Relaxed structures: C2/m ZnV2O6(001) on I4/mcm TlInSe2(110)

5 cells of ZnV2O6(001) on 2 of TlInSe2(110), with [1-30] along [001]; the film is strained by +2.3% and −4.8% in the plane and +1.2% along its normal. The learned potential PET-MAD placed the film on the substrate, for up to three pairs of terminations. DFT then relaxed up to 6 Å on each side of the interface, with the rest of the substrate held and the rest of the film rigid, and the same atoms of each slab alone.

The interface (16 In, 120 O, 32 Se, 16 Tl, 40 V and 20 Zn atoms), relaxed in r2SCAN+rVV10:
244
Lattice="3.5396 5.8835 0 -9.7794 5.8835 0 0 0 61.44" pbc="T T F"
Tl -4.019 4.356 6.95
Tl -7.139 10.24 6.95
Se -5.558 7.347 7.461
Se 1.102 7.347 7.461
In -1.492 2.87 9.435
In -6.529 5.948 9.431
In 0.131 5.948 9.431
In -4.612 8.753 9.435
Se -5.62 3.466 9.473
Se 1.039 3.466 9.473
Se -2.399 5.348 9.457
Se -5.519 11.232 9.457
Se -5.569 7.348 11.431
Se 1.091 7.348 11.431
Tl 0.885 1.471 12.327
Tl -4.005 4.413 12.327
Tl 2.655 4.413 12.327
Tl -2.235 7.354 12.327
Se -7.335 4.413 13.198
Se -0.675 4.413 13.198
Se -0.747 0.449 15.18
Se -4.143 2.492 15.18
In -1.56 2.942 15.18
In -6.45 5.883 15.18
In 0.21 5.883 15.18
Se -3.867 6.333 15.18
Se -7.263 8.376 15.18
In -4.68 8.825 15.18
Se -7.335 4.413 17.161
Se -0.675 4.413 17.161
Tl 0.885 1.471 18.033
Tl -4.005 4.413 18.033
Tl 2.655 4.413 18.033
Tl -2.235 7.354 18.033
Se -2.445 1.471 18.905
Se -5.565 7.354 18.905
In -1.56 2.942 20.886
Se -5.637 3.391 20.886
Se 1.023 3.391 20.886
Se -9.033 5.434 20.886
Se -2.373 5.434 20.886
In -6.45 5.883 20.886
In 0.21 5.883 20.886
In -4.68 8.825 20.886
Se -2.445 1.471 22.868
Se -5.565 7.354 22.868
Tl 0.885 1.471 23.739
Tl -4.005 4.413 23.739
Tl 2.655 4.413 23.739
Tl -2.235 7.354 23.739
Se -7.295 4.441 24.493
Se -0.711 4.311 24.876
Se -7.226 8.376 26.369
In -6.351 5.898 26.467
Se -3.818 6.44 26.502
In -4.687 8.941 26.509
In -1.633 2.672 26.638
Se -0.644 8.205 26.73
Se 2.764 6.148 26.777
In 0.206 5.733 26.857
Se -7.285 4.54 28.443
Se -1.006 4.28 28.786
Tl -2.585 7.558 29.184
Tl -8.167 8.05 29.369
O -0.461 0.818 30.174
O -5.423 6.871 30.451
O -5.959 9.857 30.534
O -4.461 3.667 30.686
O -0.122 6.631 30.656
V -0.219 4.9 31.031
V -6.001 11.578 31.23
V -4.839 5.341 31.274
V -5.373 8.445 31.349
O 1.195 4.155 31.464
O -8.024 6.33 31.598
V -0.324 8.124 31.605
O -3.381 5.892 31.75
O -3.812 8.787 31.772
O -2.343 2.418 32.231
O -1.186 4.744 32.322
O -5.72 5.125 32.671
O -6.306 8.351 32.748
O 2.947 5.735 32.764
O -1.409 7.765 32.809
Zn 2.132 4.017 33.356
Zn -7.165 6.549 33.376
Zn -2.493 5.724 33.502
Zn -2.966 9.111 33.48
Zn -1.568 1.311 33.557
O 1.205 2.409 34.088
O 0.674 5.811 34.138
O -4.419 10.628 34.129
O -3.415 3.925 34.151
O -3.834 7.158 34.18
O -1.118 2.1 35.238
O -6.283 6.813 35.164
O -2.197 9.198 35.243
O -6.823 10.31 35.211
O -1.681 5.682 35.279
V 0.505 2.336 35.612
V -4.105 3.567 35.582
V -0.058 5.864 35.629
V -4.685 7.034 35.609
V -5.218 10.545 35.598
O -0.065 7.672 36.02
O 0.406 4.105 36.123
O -8.816 6.481 36.076
O -4.758 8.831 36.11
O -4.242 5.332 36.168
O -2.624 3.742 36.96
O -7.244 4.919 36.96
O 1.456 6.095 36.96
O -3.164 7.272 36.96
O -7.784 8.449 36.96
V -2.154 2.002 37.447
V 1.926 4.356 37.447
V -2.694 5.533 37.447
V -7.314 6.709 37.447
V -3.234 9.063 37.447
O -0.525 2.176 37.836
O -5.144 3.352 37.836
O -1.065 5.706 37.836
O -5.684 6.882 37.836
O -6.224 10.412 37.836
O -2.887 1.947 38.941
O 1.193 4.3 38.941
O -3.427 5.477 38.941
O -8.047 6.654 38.941
O -3.967 9.007 38.941
Zn 0.34 2.334 39.583
Zn -4.28 3.511 39.583
Zn -0.2 5.864 39.583
Zn -4.82 7.041 39.583
Zn -5.36 10.571 39.583
O -0.515 0.348 40.223
O -1.056 3.878 40.223
O -5.675 5.055 40.223
O -1.596 7.408 40.223
O -6.215 8.585 40.223
O 1.204 2.479 41.334
O -3.416 3.656 41.334
O 0.664 6.01 41.334
O -3.956 7.186 41.334
O -4.496 10.716 41.334
V -1.784 3.826 41.718
V -6.404 5.003 41.718
V 2.296 6.18 41.718
V -2.324 7.356 41.718
V -6.944 8.533 41.718
O -1.315 2.089 42.205
O -1.855 5.619 42.205
O -6.474 6.796 42.205
O -2.395 9.149 42.205
O -7.014 10.326 42.205
O 0.304 0.535 43.024
O -0.236 4.065 43.024
O -4.856 5.242 43.024
O -0.776 7.595 43.024
O -5.396 8.772 43.024
V 0.234 2.325 43.511
V -4.386 3.502 43.511
V -0.306 5.856 43.511
V -4.926 7.032 43.511
V -5.466 10.562 43.511
O -2.756 3.675 43.9
O -7.376 4.852 43.9
O 1.323 6.029 43.9
O -3.296 7.205 43.9
O -7.916 8.382 43.9
O -0.499 2.27 45.005
O -5.119 3.447 45.005
O -1.039 5.8 45.005
O -5.659 6.977 45.005
O -6.199 10.507 45.005
Zn -1.892 3.834 45.648
Zn -6.511 5.011 45.648
Zn 2.188 6.187 45.648
Zn -2.432 7.364 45.648
Zn -7.052 8.541 45.648
O -2.747 1.848 46.287
O 1.332 4.201 46.287
O -3.287 5.378 46.287
O -7.907 6.554 46.287
O -3.827 8.908 46.287
O -0.488 0.449 47.398
O -1.028 3.979 47.398
O -5.648 5.156 47.398
O -1.568 7.509 47.398
O -6.188 8.686 47.398
V 0.604 4.149 47.782
V -4.016 5.326 47.782
V -8.636 6.503 47.782
V 0.064 7.679 47.782
V -4.556 8.856 47.782
O 1.073 2.412 48.269
O -3.547 3.588 48.269
O 0.533 5.942 48.269
O -4.087 7.119 48.269
O -4.627 10.649 48.269
O -1.928 2.035 49.089
O 2.151 4.388 49.089
O -2.468 5.565 49.089
O -7.088 6.741 49.089
O -3.008 9.095 49.089
V -2.022 3.828 49.589
V -6.642 5.004 49.589
V 2.058 6.181 49.589
V -2.562 7.358 49.589
V -7.182 8.534 49.589
O 0.148 0.504 49.976
O -0.392 4.034 49.976
O -5.012 5.211 49.976
O -0.932 7.565 49.976
O -5.552 8.741 49.976
O -2.78 3.712 51.051
O -7.4 4.888 51.051
O 1.3 6.065 51.051
O -3.32 7.242 51.051
O -7.94 8.419 51.051
Zn 0.4 4.16 51.732
Zn -4.22 5.337 51.732
Zn -8.839 6.513 51.732
Zn -0.14 7.69 51.732
Zn -4.76 8.867 51.732
O -0.362 2.247 52.478
O -4.982 3.424 52.478
O -0.902 5.777 52.478
O -5.522 6.954 52.478
O -6.062 10.484 52.478
O -2.757 1.906 53.428
O 1.323 4.26 53.428
O -3.297 5.436 53.428
O -7.916 6.613 53.428
O -3.837 8.967 53.428
V -1.211 2.13 53.904
V -1.751 5.66 53.904
V -6.371 6.836 53.904
V -2.291 9.19 53.904
V -6.911 10.366 53.904
O -1.28 3.932 54.503
O -5.9 5.108 54.503
O 2.799 6.285 54.503
O -1.82 7.462 54.503
O -6.44 8.638 54.503

The strained slab of C2/m ZnV2O6(001) alone (120 O, 40 V and 20 Zn atoms), relaxed in r2SCAN+rVV10:
180
Lattice="3.5396 5.8835 0 -9.7794 5.8835 0 0 0 38.4" pbc="T T F"
O -1.456 4.028 6.885
O -0.253 0.875 7.048
O -0.755 6.707 7.373
O -5.884 9.881 7.406
O -5.382 6.799 7.529
O -4.776 3.735 7.623
V -1.483 5.158 7.985
V -9.5 5.726 8.119
V -4.856 5.327 8.326
V -5.38 8.486 8.276
V -0.616 8.081 8.428
O -3.179 5.623 8.675
O -8.036 6.285 8.752
O -3.851 8.812 8.794
O -2.587 2.292 8.954
O -0.851 4.661 9.445
O 2.673 5.646 9.495
O -6.335 8.449 9.666
O -5.627 5.177 9.769
O -1.541 7.731 9.767
Zn -1.685 1.34 10.341
Zn -7.155 6.619 10.415
Zn 2.282 4.067 10.498
Zn -3.016 9.042 10.525
Zn -2.37 5.617 10.579
O 1.317 2.468 11.12
O -3.332 3.862 11.164
O 0.703 5.868 11.223
O -3.801 7.103 11.18
O -4.404 10.594 11.162
O -1.049 2.04 12.066
O -6.244 6.817 12.166
O -2.15 9.185 12.244
O -6.793 10.355 12.296
O -1.661 5.692 12.361
V 0.515 2.335 12.588
V -4.062 3.548 12.594
V -4.643 7.017 12.619
V -5.164 10.549 12.643
V -0.024 5.862 12.693
O 0.412 4.085 13.146
O -8.766 6.49 13.084
O -0.027 7.682 13.074
O -4.714 8.817 13.125
O -4.211 5.316 13.178
O -2.594 3.737 13.987
O -7.214 4.913 13.987
O 1.486 6.09 13.987
O -3.134 7.267 13.987
O -7.753 8.444 13.987
V -2.123 1.997 14.474
V 1.956 4.351 14.474
V -2.664 5.527 14.474
V -7.283 6.704 14.474
V -3.204 9.057 14.474
O -0.494 2.17 14.863
O -5.114 3.347 14.863
O -1.034 5.7 14.863
O -5.654 6.877 14.863
O -6.194 10.407 14.863
O -2.857 1.942 15.968
O 1.223 4.295 15.968
O -3.397 5.472 15.968
O -8.016 6.649 15.968
O -3.937 9.002 15.968
Zn 0.37 2.329 16.61
Zn -4.249 3.506 16.61
Zn -0.17 5.859 16.61
Zn -4.789 7.036 16.61
Zn -5.329 10.566 16.61
O -0.485 0.343 17.25
O -1.025 3.873 17.25
O -5.645 5.05 17.25
O -1.565 7.403 17.25
O -6.185 8.58 17.25
O 1.234 2.474 18.361
O -3.385 3.651 18.361
O -8.005 4.828 18.361
O 0.694 6.004 18.361
O -3.925 7.181 18.361
V -1.754 3.821 18.745
V -6.373 4.998 18.745
V 2.326 6.175 18.745
V -2.294 7.351 18.745
V -6.913 8.528 18.745
O -1.284 2.084 19.232
O -1.824 5.614 19.232
O -6.444 6.79 19.232
O -2.364 9.144 19.232
O -6.984 10.32 19.232
O -0.206 4.06 20.051
O -4.826 5.237 20.051
O -9.445 6.413 20.051
O -0.746 7.59 20.051
O -5.366 8.767 20.051
V 0.264 2.32 20.538
V -4.355 3.497 20.538
V -0.276 5.85 20.538
V -4.895 7.027 20.538
V -5.435 10.557 20.538
O -2.726 3.67 20.927
O -7.346 4.847 20.927
O 1.354 6.023 20.927
O -3.266 7.2 20.927
O -7.886 8.377 20.927
O -0.469 2.265 22.032
O -5.088 3.441 22.032
O -1.009 5.795 22.032
O -5.628 6.971 22.032
O -6.168 10.502 22.032
Zn -1.861 3.829 22.675
Zn -6.481 5.005 22.675
Zn 2.218 6.182 22.675
Zn -2.401 7.359 22.675
Zn -7.021 8.536 22.675
O -2.717 1.842 23.314
O 1.363 4.196 23.314
O -3.257 5.372 23.314
O -7.877 6.549 23.314
O -3.797 8.903 23.314
O -0.458 0.444 24.425
O -0.997 3.974 24.425
O -5.617 5.151 24.425
O -1.538 7.504 24.425
O -6.157 8.681 24.425
V 0.634 4.144 24.81
V -3.985 5.321 24.81
V -8.605 6.498 24.81
V 0.094 7.674 24.81
V -4.525 8.851 24.81
O 1.103 2.407 25.296
O -3.516 3.583 25.296
O 0.564 5.937 25.296
O -4.056 7.113 25.296
O -4.596 10.643 25.296
O -1.898 2.029 26.116
O 2.182 4.383 26.116
O -2.438 5.559 26.116
O -7.058 6.736 26.116
O -2.978 9.09 26.116
V -1.992 3.822 26.616
V -6.611 4.999 26.616
V 2.088 6.176 26.616
V -2.532 7.353 26.616
V -7.151 8.529 26.616
O 0.178 0.499 27.003
O -0.362 4.029 27.003
O -4.981 5.206 27.003
O -0.902 7.559 27.003
O -5.521 8.736 27.003
O -2.75 3.707 28.078
O -7.369 4.883 28.078
O 1.33 6.06 28.078
O -3.289 7.237 28.078
O -7.909 8.413 28.078
Zn 0.431 4.155 28.759
Zn -4.189 5.332 28.759
Zn -8.809 6.508 28.759
Zn -0.109 7.685 28.759
Zn -4.729 8.862 28.759
O -0.332 2.242 29.506
O -4.951 3.419 29.506
O -0.872 5.772 29.506
O -5.491 6.949 29.506
O -6.031 10.479 29.506
O -2.726 1.901 30.455
O 1.353 4.255 30.455
O -3.266 5.431 30.455
O -7.886 6.608 30.455
O -3.806 8.961 30.455
V -1.181 2.124 30.931
V -1.721 5.654 30.931
V -6.34 6.831 30.931
V -2.261 9.184 30.931
V -6.88 10.361 30.931
O -1.25 3.926 31.53
O -5.87 5.103 31.53
O 2.83 6.28 31.53
O -1.79 7.456 31.53
O -6.41 8.633 31.53
